Relaxed structures: Ni(111) on ZrO2(−111) (baddeleyite structure)

The metal film is strained to fit the substrate, and the learned potential PET-MAD placed it. DFT then relaxed the substrate's upper half and the film's two nearest planes, with the rest of the film rigid.

The substrate's slab alone (48 O and 24 Zr atoms), relaxed in r2SCAN+rVV10:
72
Lattice="6.7546 0 0 -0.2452 13.1314 0 0 0 27.2097" pbc="T T F"
O 1.728 1.572 5.5
O 4.982 8.137 5.5
O 4.702 2.448 5.938
O 1.203 9.013 5.938
O 3.224 5.801 6.017
O 6.479 12.367 6.017
Zr 6.711 1.498 6.373
O 0.113 3.634 6.358
Zr 3.211 8.064 6.373
O 3.368 10.199 6.358
Zr 4.855 4.407 6.643
Zr 1.355 10.973 6.643
O 6.225 6 6.698
O 2.725 12.566 6.698
Zr 3.099 1.501 6.938
Zr 1.436 5.115 6.913
Zr 6.354 8.067 6.938
Zr 4.691 11.681 6.913
O 2.896 3.671 7.44
O 6.15 10.236 7.44
O 5.1 0.525 7.634
O 1.6 7.091 7.634
O 1.13 1.45 7.989
O 4.385 8.015 7.989
O 5.102 4.09 8.623
O 1.602 10.656 8.623
O 1.15 4.805 9.001
O 4.405 11.371 9.001
O 3.37 1.708 9.226
O -0.13 8.273 9.226
Zr 3.125 3.917 9.546
Zr 6.38 10.483 9.546
O 3.343 5.962 9.634
O -0.157 12.527 9.634
Zr 4.875 0.289 9.808
Zr 1.375 6.855 9.808
Zr 1.389 0.954 9.969
Zr 4.644 7.52 9.969
O 6.174 1.872 10.137
O 2.674 8.438 10.137
Zr 6.377 3.922 10.245
Zr 2.877 10.488 10.245
O 6.173 6.104 10.552
O 2.673 12.67 10.552
O 1.613 3.013 10.78
O 4.868 9.578 10.78
O 4.412 3.739 11.163
O 0.913 10.305 11.163
O 1.641 6.373 11.793
O 4.896 12.939 11.793
O 1.174 0.722 12.139
O 4.429 7.287 12.14
O 6.623 4.152 12.352
O 3.123 10.717 12.352
Zr 1.335 2.703 12.861
Zr 6.431 6.318 12.851
Zr 4.589 9.269 12.861
Zr 2.931 12.883 12.851
O 3.299 1.82 13.087
Zr 4.667 3.414 13.143
O 6.553 8.385 13.087
Zr 1.167 9.98 13.143
O 2.654 4.186 13.422
Zr 2.817 6.323 13.407
O 5.909 10.751 13.422
Zr 6.072 12.889 13.407
O 6.303 2.013 13.759
O 2.803 8.579 13.759
O 4.82 5.374 13.851
O 1.32 11.94 13.851
O 1.045 6.25 14.286
O 4.3 12.816 14.286

The strained film alone (68 Ni atoms), relaxed in r2SCAN+rVV10:
68
Lattice="6.7546 0 0 -0.2452 13.1314 0 0 0 27.2097" pbc="T T F"
Ni 5.388 0.323 16.394
Ni 2.99 1.095 16.394
Ni 0.591 1.868 16.394
Ni 4.948 2.64 16.394
Ni 2.549 3.413 16.394
Ni 0.151 4.185 16.394
Ni 4.507 4.957 16.394
Ni 2.109 5.73 16.394
Ni 6.465 6.502 16.394
Ni 4.066 7.275 16.394
Ni 1.668 8.047 16.394
Ni 6.024 8.819 16.394
Ni 3.626 9.592 16.394
Ni 1.227 10.364 16.394
Ni 5.583 11.137 16.394
Ni 3.185 11.909 16.394
Ni 0.787 12.682 16.394
Ni 0.035 0.57 18.372
Ni 4.391 1.342 18.372
Ni 1.992 2.115 18.372
Ni 6.349 2.887 18.372
Ni 3.95 3.66 18.372
Ni 1.552 4.432 18.372
Ni 5.908 5.204 18.372
Ni 3.51 5.977 18.372
Ni 1.111 6.749 18.372
Ni 5.468 7.522 18.372
Ni 3.069 8.294 18.372
Ni 0.671 9.067 18.372
Ni 5.027 9.839 18.372
Ni 2.629 10.611 18.372
Ni 0.23 11.384 18.372
Ni 4.586 12.156 18.372
Ni 2.188 12.929 18.372
Ni 3.835 0.045 20.358
Ni 1.437 0.817 20.358
Ni 5.793 1.59 20.358
Ni 3.394 2.362 20.358
Ni 0.996 3.134 20.358
Ni 5.352 3.907 20.358
Ni 2.954 4.679 20.358
Ni 0.555 5.452 20.358
Ni 4.912 6.224 20.358
Ni 2.513 6.997 20.358
Ni 0.115 7.769 20.358
Ni 4.471 8.541 20.358
Ni 2.073 9.314 20.358
Ni 6.429 10.086 20.358
Ni 4.03 10.859 20.358
Ni 1.632 11.631 20.358
Ni 5.988 12.404 20.358
Ni 5.287 0.302 22.359
Ni 2.889 1.075 22.359
Ni 0.49 1.847 22.359
Ni 4.847 2.619 22.359
Ni 2.448 3.392 22.359
Ni 0.05 4.164 22.359
Ni 4.406 4.937 22.359
Ni 2.008 5.709 22.359
Ni 6.364 6.482 22.359
Ni 3.965 7.254 22.359
Ni 1.567 8.026 22.359
Ni 5.923 8.799 22.359
Ni 3.525 9.571 22.359
Ni 1.126 10.344 22.359
Ni 5.483 11.116 22.359
Ni 3.084 11.889 22.359
Ni 0.686 12.661 22.359
